Relaxed structures from a DFT study of these cases:
- solid Ti(C5H4tBu)2Cl2; molecular crystal, 2 formula units per primitive cell
- gaseous Ti(C5H4tBu)2Cl2; 2 formula units per primitive cell

They can include metastable forms, forms that only their symmetry keeps from distorting, and reference structures, such as a clean host or a free molecule. Many lattices were held, and may come from another functional.

The crystal (TiC18H26Cl2), relaxed in rev-vdW-DF2 with the lattice free:
{"group": "P2_1", "cell": {"a": 6.543, "b": 12.666, "c": 10.453, "beta": 92.99}, "sites": [["C", "2a", 0.0329, 0.2239, 0.7511], ["C", "2a", 0.1065, 0.03, 0.5973], ["C", "2a", 0.1618, 0.5409, 0.7323], ["C", "2a", 0.1737, 0.7339, 0.8962], ["C", "2a", 0.1936, 0.9436, 0.5337], ["C", "2a", 0.2318, 0.8256, 0.9663], ["C", "2a", 0.246, 0.1729, 0.7646], ["C", "2a", 0.254, 0.0701, 0.6904], ["C", "2a", 0.3122, 0.1583, 0.9067], ["C", "2a", 0.3257, 0.7125, 0.8061], ["C", "2a", 0.3479, 0.6141, 0.7247], ["C", "2a", 0.3832, 0.6417, 0.5843], ["C", "2a", 0.3913, 0.9252, 0.5907], ["C", "2a", 0.4002, 0.2489, 0.705], ["C", "2a", 0.4144, 0.865, 0.9171], ["C", "2a", 0.4278, 0.0032, 0.6879], ["C", "2a", 0.4594, 0.055, 0.2211], ["C", "2a", 0.4725, 0.7948, 0.8189], ["Cl", "2a", 0.0783, 0.2801, 0.3645], ["Cl", "2a", 0.0871, 0.4726, 0.1352], ["H", "2a", 0.0144, 0.7359, 0.3507], ["H", "2a", 0.0206, 0.5796, 0.6947], ["H", "2a", 0.0354, 0.6881, 0.9084], ["H", "2a", 0.0382, 0.3019, 0.7978], ["H", "2a", 0.0477, 0.5602, 0.4217], ["H", "2a", 0.083, 0.6754, 0.204], ["H", "2a", 0.1185, 0.8972, 0.4574], ["H", "2a", 0.1406, 0.5158, 0.832], ["H", "2a", 0.1469, 0.8618, 0.0413], ["H", "2a", 0.186, 0.4694, 0.6748], ["H", "2a", 0.2125, 0.1017, 0.9533], ["H", "2a", 0.2558, 0.6885, 0.5409], ["H", "2a", 0.3048, 0.2346, 0.9569], ["H", "2a", 0.3224, 0.1054, 0.2235], ["H", "2a", 0.3523, 0.2671, 0.6048], ["H", "2a", 0.3884, 0.3015, 0.2333], ["H", "2a", 0.398, 0.5685, 0.5286], ["H", "2a", 0.4066, 0.3232, 0.76], ["H", "2a", 0.4298, 0.5117, 0.2543], ["H", "2a", 0.4335, 0.9842, 0.2796], ["H", "2a", 0.4446, 0.7148, 0.2925], ["H", "2a", 0.4719, 0.1304, 0.9183], ["H", "2a", 0.4732, 0.1861, 0.4234], ["H", "2a", 0.4779, 0.0301, 0.1215], ["H", "2a", 0.4992, 0.4339, 0.0496], ["H", "2a", 0.5, 0.8654, 0.5633], ["Ti", "2a", 0.1669, 0.8857, 0.7506]]}

A free molecule (18 C, 2 Cl, 26 H and 1 Ti atoms), relaxed in rev-vdW-DF2:
47
pbc="F F F"
H 3.02 0.462 1.708
H 4.292 1.694 1.483
H 3.454 1.031 0.066
H 3.155 3.22 3.069
H 1.486 3.772 2.805
H 1.795 2.097 3.342
H 2.897 3.396 -0.66
H 3.713 4.046 0.788
H 2.021 4.495 0.437
H -3.46 -2.588 0.344
H -2.692 -4.128 -0.135
H -4.053 -3.485 -1.081
H -1.226 -4.26 -2.196
H -1.106 -2.867 -3.303
H -2.656 -3.734 -3.126
H -3.788 -1.545 -2.599
H -2.247 -0.675 -2.737
H -3.228 -0.524 -1.246
H -1.178 1.236 -1.824
H -2.421 2.108 0.402
H 2.255 -0.918 -0.56
H 1.523 -2.373 1.586
H 1.481 1.286 -1.353
H -0.558 2.63 2.251
H 0.141 -0.808 -2.238
H -1.034 -3.099 1.272
Cl 0.554 -0.188 2.892
Cl -2.526 -0.393 1.473
C 3.317 1.339 1.115
C 2.164 2.91 2.703
C 2.753 3.673 0.396
C -3.153 -3.201 -0.513
C -1.764 -3.381 -2.585
C -2.901 -1.217 -2.034
C 2.276 2.465 1.237
C -2.188 -2.439 -1.432
C -0.697 1.54 -0.899
C -1.349 2.027 0.26
C 1.281 -1.368 -0.393
C 0.906 -2.157 0.721
C 0.706 1.564 -0.643
C -0.363 2.308 1.231
C 0.159 -1.309 -1.272
C -0.441 -2.546 0.549
C 0.926 2.06 0.668
C -0.907 -2.055 -0.709
Ti -0.334 -0.099 0.74
